Relaxed structures from a DFT study of the reaction H* + H* → H2(g) (recombinative desorption) at the two atoms of one dimer (Si-H and Si-H) on otherwise clean Si(001)-2×1, with one Ga atom in the nearest like top site that isn't bonded to the site

They can include metastable forms and reference structures, such as a clean host or a free molecule. Learned potentials proposed many of the starting structures, and made any amorphous part.

A slab (GaH34Si111, net moment 1 μB), relaxed in r2SCAN+rVV10 with the first 64 atoms held:
146
Lattice="15.3748 0 0 0 15.3748 0 0 0 22.5" pbc="T T F"
H 1.922 0.789 6
H 5.766 0.789 6
H 9.609 0.789 6
H 13.453 0.789 6
H 1.922 3.055 6
H 5.766 3.055 6
H 9.609 3.055 6
H 13.453 3.055 6
H 1.922 4.633 6
H 5.766 4.633 6
H 9.609 4.633 6
H 13.453 4.633 6
H 1.922 6.899 6
H 5.766 6.899 6
H 9.609 6.899 6
H 13.453 6.899 6
H 1.922 8.476 6
H 5.766 8.476 6
H 9.609 8.476 6
H 13.453 8.476 6
H 1.922 10.742 6
H 5.766 10.742 6
H 9.609 10.742 6
H 13.453 10.742 6
H 1.922 12.32 6
H 5.766 12.32 6
H 9.609 12.32 6
H 13.453 12.32 6
H 1.922 14.586 6
H 5.766 14.586 6
H 9.609 14.586 6
H 13.453 14.586 6
Si 1.922 1.922 6.968
Si 5.766 1.922 6.968
Si 9.609 1.922 6.968
Si 13.453 1.922 6.968
Si 1.922 5.766 6.968
Si 5.766 5.766 6.968
Si 9.609 5.766 6.968
Si 13.453 5.766 6.968
Si 1.922 9.609 6.968
Si 5.766 9.609 6.968
Si 9.609 9.609 6.968
Si 13.453 9.609 6.968
Si 1.922 13.453 6.968
Si 5.766 13.453 6.968
Si 9.609 13.453 6.968
Si 13.453 13.453 6.968
Si 0 1.922 8.327
Si 3.844 1.922 8.327
Si 7.687 1.922 8.327
Si 11.531 1.922 8.327
Si 0 5.766 8.327
Si 3.844 5.766 8.327
Si 7.687 5.766 8.327
Si 11.531 5.766 8.327
Si 0 9.609 8.327
Si 3.844 9.609 8.327
Si 7.687 9.609 8.327
Si 11.531 9.609 8.327
Si 0 13.453 8.327
Si 3.844 13.453 8.327
Si 7.687 13.453 8.327
Si 11.531 13.453 8.327
Si 7.677 0 9.691
Si 11.584 0.002 9.69
Si 3.869 3.843 9.687
Si 7.644 3.845 9.694
Si 11.549 3.844 9.692
Si 15.316 3.843 9.677
Si 3.898 7.692 9.672
Si 7.663 7.686 9.682
Si 11.58 7.684 9.686
Si 15.357 7.69 9.68
Si 3.865 11.531 9.687
Si 7.629 11.531 9.686
Si 11.547 11.533 9.685
Si 15.316 11.533 9.677
Si 3.899 15.368 9.671
Si 15.356 15.372 9.682
Si 1.895 3.843 10.936
Si 1.949 7.69 10.937
Si 1.893 11.531 10.939
Si 1.95 15.372 10.936
Si 9.638 0.018 10.976
Si 9.595 3.854 10.979
Si 9.623 7.674 10.952
Si 9.584 11.53 10.951
Si 5.752 3.844 11.144
Si 13.436 3.84 11.135
Si 5.775 7.702 11.123
Si 13.479 7.692 11.127
Si 5.741 11.526 11.146
Si 13.432 11.54 11.129
Si 5.78 15.353 11.117
Si 13.481 15.372 11.137
Si 1.921 1.919 12.261
Si 9.638 1.943 12.324
Si 1.921 5.766 12.26
Si 9.6 5.768 12.312
Si 1.924 9.61 12.267
Si 9.578 9.601 12.257
Si 1.923 13.452 12.265
Si 9.609 13.453 12.29
Si 5.734 1.889 12.511
Si 13.463 1.913 12.541
Si 5.745 5.789 12.524
Si 13.47 5.774 12.526
Si 13.469 9.619 12.525
Si 13.456 13.451 12.549
Si 5.775 9.608 12.557
Si 5.766 13.449 12.553
Si 11.429 9.584 13.744
Si 3.732 1.804 13.794
Si 7.724 1.849 13.786
Si 11.465 1.862 13.824
Si 0.109 2.026 13.793
Si 0.108 5.658 13.792
Si 7.739 5.846 13.793
Si 11.459 5.774 13.781
Si 3.733 5.881 13.792
Si 3.741 9.502 13.8
Si 0.107 9.72 13.8
Si 7.815 9.675 13.798
Si 0.109 13.345 13.802
Si 7.783 13.31 13.83
Si 3.736 13.558 13.803
Si 11.439 13.563 13.822
Si 0.993 0 14.534
Si 2.863 3.844 14.522
Si 0.988 7.688 14.53
Si 2.853 11.528 14.536
Si 10.496 11.565 14.543
Si 8.739 15.292 14.524
Ga 8.602 3.844 14.715
Si 10.987 3.831 14.998
Si 8.392 7.743 14.997
Si 10.797 7.692 14.997
Si 0.639 3.842 15.247
Si 10.951 0.015 15.253
Si 3.21 7.689 15.257
Si 0.628 11.532 15.263
Si 8.282 11.494 15.257
Si 3.217 15.372 15.263
H 7.881 7.735 16.398
H 11.35 7.735 16.382
